Relaxed structures: Co(0001) on HfO2(100) (polar orthorhombic hafnia structure)

The metal film is strained to fit the substrate, and the learned potential PET-MAD placed it. DFT then relaxed the substrate's upper half and the film's two nearest planes, with the rest of the film rigid.

The substrate's slab alone (24 Hf and 48 O atoms), relaxed in r2SCAN+rVV10:
72
Lattice="5.0179 5.0449 0 -10.0359 5.0449 0 0 0 28.4388" pbc="T T F"
O 0.029 1.264 5.5
O -4.989 6.309 5.5
O 0.029 6.309 5.5
O -7.564 3.974 5.725
O -2.546 3.974 5.725
O 2.472 3.974 5.725
Hf -3.812 2.541 6.446
Hf 1.206 2.541 6.446
Hf -3.812 7.586 6.446
Hf -6.225 5.145 6.627
Hf -1.207 5.145 6.627
Hf 3.811 5.145 6.627
O -2.273 1.667 7.285
O -7.291 6.712 7.285
O -2.273 6.712 7.285
O -4.897 3.818 7.59
O 0.121 3.818 7.59
O -4.897 8.863 7.59
O 0.131 1.307 8.073
O -4.887 6.352 8.073
O 0.131 6.352 8.073
O -7.247 4.288 8.456
O -2.229 4.288 8.456
O 2.789 4.288 8.456
Hf -1.204 2.564 9.026
Hf -6.222 7.609 9.026
Hf -1.204 7.609 9.026
Hf -8.882 5.08 9.335
Hf -3.864 5.08 9.335
Hf 1.154 5.08 9.335
O -2.871 1.829 9.875
O -7.889 6.874 9.875
O -2.871 6.874 9.875
O -5.222 3.781 10.414
O -0.204 3.781 10.414
O -5.222 8.826 10.414
O -0.204 1.258 10.576
O -5.222 6.303 10.576
O -0.204 6.303 10.576
O -7.874 4.322 11.085
O -2.856 4.322 11.085
O 2.162 4.322 11.085
Hf -3.862 2.553 11.652
Hf 1.156 2.553 11.652
Hf -3.862 7.598 11.652
Hf -6.224 5.077 11.956
Hf -1.206 5.077 11.956
Hf 3.812 5.077 11.956
O -2.235 1.749 12.531
O -7.253 6.794 12.531
O -2.235 6.794 12.531
O -4.885 3.827 12.91
O 0.133 3.827 12.91
O -4.885 8.872 12.91
O 0.118 1.291 13.398
O -4.899 6.336 13.398
O 0.119 6.336 13.398
O -7.295 4.177 13.69
O -2.277 4.177 13.69
O 2.741 4.177 13.69
Hf -1.208 2.615 14.357
Hf -6.226 7.66 14.357
Hf -1.208 7.66 14.357
Hf -8.83 5.057 14.536
Hf -3.812 5.057 14.536
Hf 1.206 5.057 14.536
O -2.543 1.442 15.259
O -7.561 6.487 15.259
O -2.543 6.487 15.259
O -4.991 3.782 15.482
O 0.027 3.782 15.482
O -4.991 8.827 15.482

The strained film alone (60 Co atoms), relaxed in r2SCAN+rVV10:
60
Lattice="5.0179 5.0449 0 -10.0359 5.0449 0 0 0 28.4388" pbc="T T F"
Co 0.237 1.107 17.708
Co -2.105 1.779 17.708
Co -4.447 2.452 17.708
Co 1.909 2.788 17.708
Co -0.432 3.461 17.708
Co -2.774 4.134 17.708
Co 3.582 4.47 17.708
Co -5.116 4.806 17.708
Co 1.24 5.143 17.708
Co -7.457 5.479 17.708
Co -1.102 5.815 17.708
Co -3.443 6.488 17.708
Co -5.785 7.16 17.708
Co -1.771 8.17 17.708
Co -4.112 8.842 17.708
Co -0.743 2.098 19.656
Co -3.085 2.77 19.656
Co -5.427 3.443 19.657
Co 0.929 3.779 19.656
Co -7.769 4.115 19.656
Co -1.413 4.452 19.656
Co -3.754 5.124 19.656
Co 2.602 5.461 19.657
Co -6.096 5.797 19.656
Co 0.26 6.133 19.656
Co -8.438 6.47 19.656
Co -2.082 6.806 19.656
Co -4.423 7.479 19.656
Co -6.765 8.151 19.656
Co -5.092 9.833 19.656
Co 0.233 1.106 21.724
Co -2.109 1.779 21.724
Co -4.45 2.451 21.724
Co 1.905 2.788 21.724
Co -0.436 3.461 21.724
Co -2.778 4.133 21.724
Co 3.578 4.47 21.724
Co -5.12 4.806 21.724
Co 1.236 5.142 21.724
Co -7.461 5.479 21.724
Co -1.105 5.815 21.724
Co -3.447 6.487 21.724
Co -5.789 7.16 21.724
Co -1.774 8.169 21.724
Co -4.116 8.842 21.724
Co -0.771 2.115 23.728
Co -3.112 2.788 23.728
Co -5.454 3.461 23.728
Co 0.902 3.797 23.728
Co -7.796 4.133 23.728
Co -1.44 4.47 23.728
Co -3.781 5.142 23.728
Co 2.575 5.479 23.728
Co -6.123 5.815 23.728
Co 0.233 6.151 23.728
Co -8.465 6.487 23.728
Co -2.109 6.824 23.728
Co -4.45 7.496 23.728
Co -6.792 8.169 23.728
Co -5.12 9.851 23.728
